Relaxed structures from a DFT study of SiMe3Cl adsorbed on bare Rh(111)

They can include metastable forms and reference structures, such as a clean host or a free molecule. Learned potentials proposed many of the starting structures, and made any amorphous part.

A slab (C3ClH9Rh64Si), relaxed in r2SCAN+rVV10 with the first 32 atoms held:
78
Lattice="10.7142 0 0 -5.3571 9.2788 0 0 0 27" pbc="T T F"
Rh 0 1.546 5
Rh 2.679 1.546 5
Rh 5.357 1.546 5
Rh 8.036 1.546 5
Rh -1.339 3.866 5
Rh 1.339 3.866 5
Rh 4.018 3.866 5
Rh 6.696 3.866 5
Rh -2.679 6.186 5
Rh 0 6.186 5
Rh 2.679 6.186 5
Rh 5.357 6.186 5
Rh -4.018 8.506 5
Rh -1.339 8.506 5
Rh 1.339 8.506 5
Rh 4.018 8.506 5
Rh 1.339 0.773 7.187
Rh 4.018 0.773 7.187
Rh 6.696 0.773 7.187
Rh 9.375 0.773 7.187
Rh 0 3.093 7.187
Rh 2.679 3.093 7.187
Rh 5.357 3.093 7.187
Rh 8.036 3.093 7.187
Rh -1.339 5.413 7.187
Rh 1.339 5.413 7.187
Rh 4.018 5.413 7.187
Rh 6.696 5.413 7.187
Rh -2.679 7.732 7.187
Rh 0 7.732 7.187
Rh 2.679 7.732 7.187
Rh 5.357 7.732 7.187
Rh 2.677 -0.001 9.334
Rh 5.353 0.001 9.333
Rh 8.03 0.001 9.333
Rh 10.71 0.003 9.333
Rh -1.343 2.324 9.333
Rh 1.333 2.326 9.335
Rh 4.013 2.322 9.335
Rh 6.691 2.323 9.335
Rh -2.68 4.643 9.335
Rh 2.672 4.644 9.334
Rh 5.353 4.642 9.335
Rh -4.019 6.961 9.333
Rh 1.331 6.96 9.35
Rh 4.01 6.962 9.334
Rh -0.004 4.652 9.356
Rh -1.336 6.958 9.356
Rh -0.007 1.546 11.488
Rh 8.026 1.549 11.489
Rh 2.67 1.551 11.49
Rh 5.349 1.553 11.491
Rh -1.355 3.857 11.487
Rh 1.342 3.854 11.486
Rh 4.012 3.868 11.491
Rh 6.682 3.866 11.489
Rh -2.706 6.19 11.49
Rh 2.691 6.188 11.484
Rh 5.346 6.19 11.487
Rh -4.03 8.514 11.488
Rh -1.356 8.528 11.487
Rh 1.338 8.525 11.482
Rh 4.012 8.512 11.49
Rh -0.008 6.188 11.577
H -1.68 3.45 13.903
H -3.221 6.073 13.904
Cl 0.251 6.353 14.049
C -1.284 3.65 14.909
C -2.855 6.32 14.911
H -0.289 3.204 14.971
H -2.761 7.406 14.975
Si -1.256 5.463 15.278
H 8.773 3.134 15.616
H 7.089 5.995 15.617
C -0.632 5.828 16.99
H 0.347 5.376 17.158
H -0.547 6.903 17.159
H -1.325 5.422 17.731

A slab (C3ClH9Rh64Si), relaxed in r2SCAN+rVV10 with the first 32 atoms held:
78
Lattice="10.7142 0 0 -5.3571 9.2788 0 0 0 27" pbc="T T F"
Rh 0 1.546 5
Rh 2.679 1.546 5
Rh 5.357 1.546 5
Rh 8.036 1.546 5
Rh -1.339 3.866 5
Rh 1.339 3.866 5
Rh 4.018 3.866 5
Rh 6.696 3.866 5
Rh -2.679 6.186 5
Rh 0 6.186 5
Rh 2.679 6.186 5
Rh 5.357 6.186 5
Rh -4.018 8.506 5
Rh -1.339 8.506 5
Rh 1.339 8.506 5
Rh 4.018 8.506 5
Rh 1.339 0.773 7.187
Rh 4.018 0.773 7.187
Rh 6.696 0.773 7.187
Rh 9.375 0.773 7.187
Rh 0 3.093 7.187
Rh 2.679 3.093 7.187
Rh 5.357 3.093 7.187
Rh 8.036 3.093 7.187
Rh -1.339 5.413 7.187
Rh 1.339 5.413 7.187
Rh 4.018 5.413 7.187
Rh 6.696 5.413 7.187
Rh -2.679 7.732 7.187
Rh 0 7.732 7.187
Rh 2.679 7.732 7.187
Rh 5.357 7.732 7.187
Rh 2.674 0.003 9.336
Rh 5.352 0.003 9.335
Rh 8.031 0.003 9.336
Rh 10.709 0.001 9.34
Rh 1.334 2.322 9.335
Rh 4.013 2.322 9.335
Rh 6.692 2.322 9.335
Rh 9.37 2.322 9.336
Rh -0.005 4.642 9.337
Rh 2.674 4.643 9.336
Rh 5.352 4.642 9.336
Rh 8.03 4.643 9.336
Rh -1.345 6.962 9.336
Rh 1.335 6.962 9.336
Rh 4.014 6.962 9.341
Rh 6.69 6.963 9.341
Rh -0.008 1.558 11.489
Rh 2.672 1.554 11.489
Rh 5.349 1.551 11.491
Rh 8.027 1.555 11.489
Rh -1.347 3.871 11.491
Rh 1.331 3.871 11.492
Rh 4.008 3.868 11.489
Rh 6.691 3.867 11.489
Rh -2.68 6.187 11.489
Rh -0.008 6.19 11.492
Rh 2.664 6.187 11.489
Rh 5.349 6.184 11.5
Rh -4.021 8.513 11.499
Rh -1.343 8.509 11.489
Rh 1.327 8.509 11.489
Rh 4.005 8.513 11.5
H 5.346 5.965 13.765
H -3.816 8.691 13.794
H 3.787 8.681 13.796
C 5.347 5.983 14.872
C -3.835 8.644 14.899
C 3.81 8.64 14.902
H 4.46 5.438 15.201
H 6.236 5.44 15.199
H -2.923 8.134 15.216
H 2.9 8.131 15.223
H 1.552 0.394 15.262
H 9.138 0.393 15.259
Si 5.346 7.749 15.455
Cl 5.349 7.723 17.529

A slab (C3ClH9Rh64Si), relaxed in r2SCAN+rVV10 with the first 32 atoms held:
78
Lattice="10.7142 0 0 -5.3571 9.2788 0 0 0 27" pbc="T T F"
Rh 0 1.546 5
Rh 2.679 1.546 5
Rh 5.357 1.546 5
Rh 8.036 1.546 5
Rh -1.339 3.866 5
Rh 1.339 3.866 5
Rh 4.018 3.866 5
Rh 6.696 3.866 5
Rh -2.679 6.186 5
Rh 0 6.186 5
Rh 2.679 6.186 5
Rh 5.357 6.186 5
Rh -4.018 8.506 5
Rh -1.339 8.506 5
Rh 1.339 8.506 5
Rh 4.018 8.506 5
Rh 1.339 0.773 7.187
Rh 4.018 0.773 7.187
Rh 6.696 0.773 7.187
Rh 9.375 0.773 7.187
Rh 0 3.093 7.187
Rh 2.679 3.093 7.187
Rh 5.357 3.093 7.187
Rh 8.036 3.093 7.187
Rh -1.339 5.413 7.187
Rh 1.339 5.413 7.187
Rh 4.018 5.413 7.187
Rh 6.696 5.413 7.187
Rh -2.679 7.732 7.187
Rh 0 7.732 7.187
Rh 2.679 7.732 7.187
Rh 5.357 7.732 7.187
Rh 2.679 0.002 9.343
Rh 8.039 0 9.327
Rh 4.001 2.318 9.336
Rh 6.694 2.324 9.327
Rh 9.372 2.316 9.335
Rh -0.004 4.644 9.348
Rh 2.667 4.637 9.328
Rh 5.359 4.647 9.328
Rh -4.008 6.949 9.338
Rh -1.345 6.962 9.323
Rh 1.329 6.955 9.341
Rh 4.025 6.973 9.336
Rh -0.019 9.278 9.347
Rh 0.01 0.015 9.356
Rh 1.319 2.31 9.352
Rh -2.671 4.645 9.377
Rh 7.98 1.542 11.47
Rh 2.683 1.568 11.496
Rh 5.339 1.561 11.484
Rh -1.366 3.851 11.526
Rh 1.379 3.891 11.473
Rh 4.013 3.874 11.482
Rh 6.656 3.868 11.486
Rh -2.702 6.191 11.531
Rh 0.019 6.196 11.531
Rh 2.688 6.191 11.484
Rh 5.342 6.179 11.483
Rh -4.037 8.504 11.515
Rh -1.343 8.528 11.534
Rh 1.355 8.521 11.469
Rh 3.986 8.511 11.506
Rh -0.036 1.603 11.761
C -0.662 2.747 13.426
H -1.254 3.745 13.35
Cl -1.309 6.965 13.419
Si 0.581 0.114 13.482
H 0.213 3.061 14.003
H 3.69 8.288 13.977
H 9.373 2.162 14.053
H 2.649 1.311 14.267
C 4.577 8.617 14.533
C 1.853 0.719 14.729
H 4.994 7.734 15.029
H -3.039 9.13 15.208
H 9.606 0.039 15.307
H 1.373 1.318 15.509

A slab (C3ClH9Rh64Si), relaxed in rev-vdW-DF2 with the first 32 atoms held:
78
Lattice="10.7806 0 0 -5.3903 9.3363 0 0 0 27.1674" pbc="T T F"
Rh 0 1.556 5.031
Rh 2.696 1.556 5.031
Rh 5.39 1.556 5.031
Rh 8.086 1.556 5.031
Rh -1.347 3.89 5.031
Rh 1.347 3.89 5.031
Rh 4.043 3.89 5.031
Rh 6.737 3.89 5.031
Rh -2.696 6.224 5.031
Rh 0 6.224 5.031
Rh 2.696 6.224 5.031
Rh 5.39 6.224 5.031
Rh -4.043 8.559 5.031
Rh -1.347 8.559 5.031
Rh 1.347 8.559 5.031
Rh 4.043 8.559 5.031
Rh 1.347 0.778 7.232
Rh 4.043 0.778 7.232
Rh 6.737 0.778 7.232
Rh 9.433 0.778 7.232
Rh 0 3.112 7.232
Rh 2.696 3.112 7.232
Rh 5.39 3.112 7.232
Rh 8.086 3.112 7.232
Rh -1.347 5.447 7.232
Rh 1.347 5.447 7.232
Rh 4.043 5.447 7.232
Rh 6.738 5.447 7.232
Rh -2.696 7.78 7.232
Rh 0 7.78 7.232
Rh 2.696 7.78 7.232
Rh 5.39 7.78 7.232
Rh 2.692 0.001 9.394
Rh 5.385 0.002 9.394
Rh 8.079 0.002 9.394
Rh 10.776 0.003 9.394
Rh 1.341 2.341 9.395
Rh 4.037 2.337 9.396
Rh 6.732 2.338 9.395
Rh 9.428 2.339 9.393
Rh -2.699 4.673 9.394
Rh -0.005 4.681 9.415
Rh 2.688 4.673 9.394
Rh 5.385 4.671 9.395
Rh -1.345 7.002 9.415
Rh 1.338 7.003 9.41
Rh 4.035 7.006 9.395
Rh 6.735 7.005 9.394
Rh -0.008 1.557 11.561
Rh 2.686 1.561 11.562
Rh 5.382 1.563 11.563
Rh 8.076 1.559 11.561
Rh -1.364 3.882 11.556
Rh 1.349 3.879 11.558
Rh 4.036 3.893 11.564
Rh 6.725 3.892 11.562
Rh -2.722 6.228 11.56
Rh -0.011 6.226 11.648
Rh 2.706 6.227 11.556
Rh 5.38 6.229 11.56
Rh -4.055 8.566 11.561
Rh -1.364 8.58 11.559
Rh 1.346 8.578 11.554
Rh 4.037 8.564 11.563
H -3.197 6.192 14.049
H -1.63 3.498 14.054
Cl 0.258 6.396 14.145
C -1.283 3.703 15.085
C -2.846 6.399 15.079
H -0.292 3.24 15.204
H -2.753 7.489 15.19
Si -1.24 5.529 15.431
H 8.792 3.206 15.77
H 7.152 6.04 15.767
C -0.57 5.922 17.13
H 0.418 5.465 17.285
H -0.477 7.007 17.28
H -1.253 5.528 17.899

A slab (C3ClH9Rh64Si), relaxed in vdW-DF2 with the first 32 atoms held:
78
Lattice="11.1738 0 0 -5.5869 9.6768 0 0 0 28.1583" pbc="T T F"
Rh 0 1.612 5.215
Rh 2.794 1.612 5.215
Rh 5.587 1.612 5.215
Rh 8.381 1.612 5.215
Rh -1.396 4.032 5.215
Rh 1.396 4.032 5.215
Rh 4.19 4.032 5.215
Rh 6.983 4.032 5.215
Rh -2.794 6.451 5.215
Rh 0 6.451 5.215
Rh 2.794 6.451 5.215
Rh 5.587 6.451 5.215
Rh -4.19 8.871 5.215
Rh -1.396 8.871 5.215
Rh 1.396 8.871 5.215
Rh 4.19 8.871 5.215
Rh 1.396 0.806 7.495
Rh 4.19 0.806 7.495
Rh 6.983 0.806 7.495
Rh 9.777 0.806 7.495
Rh 0 3.226 7.495
Rh 2.794 3.226 7.495
Rh 5.587 3.226 7.495
Rh 8.381 3.226 7.495
Rh -1.396 5.645 7.495
Rh 1.396 5.645 7.495
Rh 4.19 5.645 7.495
Rh 6.983 5.645 7.495
Rh -2.794 8.064 7.495
Rh 0 8.064 7.495
Rh 2.794 8.064 7.495
Rh 5.587 8.064 7.495
Rh 2.79 0.001 9.733
Rh 5.582 0.002 9.734
Rh 8.374 0.002 9.733
Rh 11.169 0.003 9.733
Rh 1.39 2.425 9.734
Rh 4.184 2.422 9.736
Rh 6.978 2.422 9.735
Rh 9.772 2.423 9.732
Rh 2.786 4.842 9.734
Rh 5.581 4.841 9.735
Rh 8.376 4.842 9.733
Rh 1.387 7.258 9.748
Rh 4.183 7.261 9.734
Rh 6.98 7.261 9.732
Rh -0.005 4.85 9.75
Rh -1.395 7.257 9.75
Rh -0.008 1.615 11.982
Rh 2.784 1.617 11.984
Rh 5.578 1.619 11.985
Rh 8.371 1.617 11.983
Rh -1.413 4.024 11.975
Rh 1.396 4.024 11.979
Rh 4.183 4.035 11.985
Rh 6.971 4.034 11.983
Rh -2.819 6.455 11.977
Rh -0.011 6.454 12.048
Rh 2.801 6.454 11.977
Rh 5.577 6.456 11.982
Rh -4.201 8.877 11.982
Rh -1.412 8.89 11.979
Rh 1.394 8.888 11.976
Rh 4.184 8.876 11.984
H -1.64 3.738 14.732
H -3.191 6.464 14.731
Cl 0.253 6.616 14.91
C -1.343 3.912 15.772
C -2.887 6.635 15.769
H -0.373 3.434 15.929
H -2.798 7.713 15.92
Si -1.28 5.747 16.163
H 9.095 3.416 16.413
H 7.484 6.262 16.414
C -0.699 6.078 17.922
H 0.269 5.61 18.114
H -0.604 7.149 18.113
H -1.421 5.669 18.636

A slab (C3ClH9Rh64Si), relaxed in rev-vdW-DF2 with the first 32 atoms held:
78
Lattice="10.7806 0 0 -5.3903 9.3363 0 0 0 27.1674" pbc="T T F"
Rh 0 1.556 5.031
Rh 2.696 1.556 5.031
Rh 5.39 1.556 5.031
Rh 8.086 1.556 5.031
Rh -1.347 3.89 5.031
Rh 1.347 3.89 5.031
Rh 4.043 3.89 5.031
Rh 6.737 3.89 5.031
Rh -2.696 6.224 5.031
Rh 0 6.224 5.031
Rh 2.696 6.224 5.031
Rh 5.39 6.224 5.031
Rh -4.043 8.559 5.031
Rh -1.347 8.559 5.031
Rh 1.347 8.559 5.031
Rh 4.043 8.559 5.031
Rh 1.347 0.778 7.232
Rh 4.043 0.778 7.232
Rh 6.737 0.778 7.232
Rh 9.433 0.778 7.232
Rh 0 3.112 7.232
Rh 2.696 3.112 7.232
Rh 5.39 3.112 7.232
Rh 8.086 3.112 7.232
Rh -1.347 5.447 7.232
Rh 1.347 5.447 7.232
Rh 4.043 5.447 7.232
Rh 6.738 5.447 7.232
Rh -2.696 7.78 7.232
Rh 0 7.78 7.232
Rh 2.696 7.78 7.232
Rh 5.39 7.78 7.232
Rh 0.008 0.018 9.414
Rh 2.695 0.002 9.403
Rh 5.372 0 9.406
Rh 8.087 0.001 9.385
Rh 1.327 2.326 9.413
Rh 4.026 2.334 9.396
Rh 6.734 2.339 9.387
Rh 9.43 2.332 9.396
Rh -2.689 4.674 9.433
Rh -0.006 4.674 9.409
Rh 2.685 4.667 9.388
Rh 5.39 4.676 9.389
Rh -4.034 6.994 9.4
Rh -1.354 7.006 9.384
Rh 1.337 6.999 9.4
Rh 4.049 7.015 9.395
Rh 8.034 1.548 11.542
Rh 1.386 3.916 11.544
Rh 1.365 8.575 11.542
Rh 2.7 1.579 11.567
Rh 5.375 1.571 11.556
Rh -1.371 3.873 11.594
Rh 4.039 3.9 11.555
Rh 6.699 3.892 11.558
Rh -2.721 6.228 11.601
Rh 0.021 6.234 11.601
Rh 2.705 6.231 11.557
Rh 5.375 6.221 11.556
Rh -4.063 8.56 11.587
Rh -1.35 8.582 11.604
Rh 4.014 8.564 11.567
Rh -0.033 1.61 11.841
H -1.291 3.751 13.443
C -0.692 2.752 13.515
Cl -1.32 7 13.492
Si 0.686 0.164 13.587
H 9.403 2.145 14.126
H 0.184 3.065 14.105
H 3.871 8.368 14.178
H 2.783 1.418 14.27
C 4.774 8.711 14.711
C 2 0.829 14.774
H 5.229 7.831 15.196
H -2.901 9.312 15.273
H 9.858 0.081 15.501
H 1.531 1.455 15.551

A slab (C3ClH9Rh64Si), relaxed in vdW-DF2 with the first 32 atoms held:
78
Lattice="11.1738 0 0 -5.5869 9.6768 0 0 0 28.1583" pbc="T T F"
Rh 0 1.612 5.215
Rh 2.794 1.612 5.215
Rh 5.587 1.612 5.215
Rh 8.381 1.612 5.215
Rh -1.396 4.032 5.215
Rh 1.396 4.032 5.215
Rh 4.19 4.032 5.215
Rh 6.983 4.032 5.215
Rh -2.794 6.451 5.215
Rh 0 6.451 5.215
Rh 2.794 6.451 5.215
Rh 5.587 6.451 5.215
Rh -4.19 8.871 5.215
Rh -1.396 8.871 5.215
Rh 1.396 8.871 5.215
Rh 4.19 8.871 5.215
Rh 1.396 0.806 7.495
Rh 4.19 0.806 7.495
Rh 6.983 0.806 7.495
Rh 9.777 0.806 7.495
Rh 0 3.226 7.495
Rh 2.794 3.226 7.495
Rh 5.587 3.226 7.495
Rh 8.381 3.226 7.495
Rh -1.396 5.645 7.495
Rh 1.396 5.645 7.495
Rh 4.19 5.645 7.495
Rh 6.983 5.645 7.495
Rh -2.794 8.064 7.495
Rh 0 8.064 7.495
Rh 2.794 8.064 7.495
Rh 5.587 8.064 7.495
Rh 2.789 0 9.742
Rh 5.563 0.001 9.747
Rh 8.383 0.003 9.719
Rh -1.387 2.417 9.746
Rh 4.172 2.42 9.732
Rh 6.982 2.428 9.727
Rh -0.003 4.845 9.743
Rh 2.784 4.836 9.727
Rh 5.584 4.849 9.727
Rh -4.182 7.258 9.748
Rh -1.408 7.262 9.723
Rh 1.381 7.252 9.744
Rh 4.197 7.274 9.732
Rh 0.009 0.027 9.761
Rh 1.371 2.407 9.758
Rh -2.791 4.848 9.768
Rh 2.795 1.641 11.974
Rh 5.573 1.631 11.977
Rh 8.34 1.607 11.965
Rh -1.416 4.008 11.967
Rh 1.417 4.043 11.966
Rh 4.185 4.041 11.976
Rh 6.948 4.031 11.978
Rh 5.568 6.45 11.971
Rh -2.835 6.463 12.027
Rh 0.024 6.457 12.025
Rh 2.801 6.456 11.978
Rh -4.225 8.88 12.05
Rh -1.4 8.9 12.015
Rh 1.414 8.89 11.958
Rh 4.149 8.884 11.971
Rh -0.041 1.666 12.472
Cl -1.361 7.15 14.043
Si 0.829 0.112 14.146
H -1.169 3.591 14.156
C -0.61 2.654 14.331
H 2.937 1.379 14.81
H 4.249 8.626 14.817
H 9.909 2.003 14.91
H 0.287 2.919 14.889
C 2.209 0.734 15.307
C 5.181 8.914 15.307
H 5.657 8.004 15.689
H -2.841 9.543 15.707
H 1.774 1.282 16.149
H 4.944 9.555 16.163
